Relaxed structures from a DFT study of the aqueous cleavage of the Ge-H bond of GeH(GeH3)2-H (a cluster model of germanium) by HF2⁻; 1 further explicit water

They can include metastable forms and fragments. Learned potentials proposed many of the starting structures.

The reactants' complex (2 F, 3 Ge, 11 H and 1 O atoms, charge -1, singlet), relaxed in B3LYP-D4 in a continuum of water:
17
pbc="F F F"
Ge 0.246 0.735 2.76
Ge -1.327 0.302 0.952
Ge -0.712 -1.727 -0.244
H -2.749 0.141 1.539
F 0.196 0.886 -2.785
F 0.333 -0.999 -4.096
O 2.012 1.321 -0.928
H -0.074 2.053 3.497
H 0.21 -0.414 3.79
H 1.685 0.832 2.208
H -1.362 1.509 -0.01
H -0.904 -2.95 0.679
H 0.767 -1.685 -0.675
H -1.582 -1.936 -1.501
H 0.267 -0.126 -3.482
H 1.687 0.926 -0.105
H 1.307 1.132 -1.599

The products' complex (2 F, 3 Ge, 11 H and 1 O atoms, charge -1, singlet), relaxed in B3LYP-D4 in a continuum of water:
17
pbc="F F F"
Ge -1.975 0.901 0.441
Ge -0.238 0.617 -1.24
Ge 1.546 -1.014 -0.945
H -1.274 -2.735 0.728
F 0.912 1.925 -0.072
F -1.314 -0.532 -2.391
O 1.744 1.125 2.278
H -1.476 0.402 1.813
H -2.345 2.393 0.595
H -3.263 0.123 0.092
H -0.101 1.668 -2.361
H 2.908 -0.416 -1.362
H 1.659 -1.43 0.538
H 1.309 -2.294 -1.776
H -1.339 -2.325 0.09
H 1.425 1.427 1.386
H 1.822 0.164 2.185

A reactant or product on its own (2 F, 3 H and 1 O atoms, charge -1, singlet), relaxed in B3LYP-D4 in a continuum of water:
6
pbc="F F F"
F -1.892 0.688 1.419
O 1.509 -0.788 -0.715
F -0.84 0.383 -0.606
H -1.406 0.546 0.483
H 0.629 -0.334 -0.647
H 2 -0.494 0.066
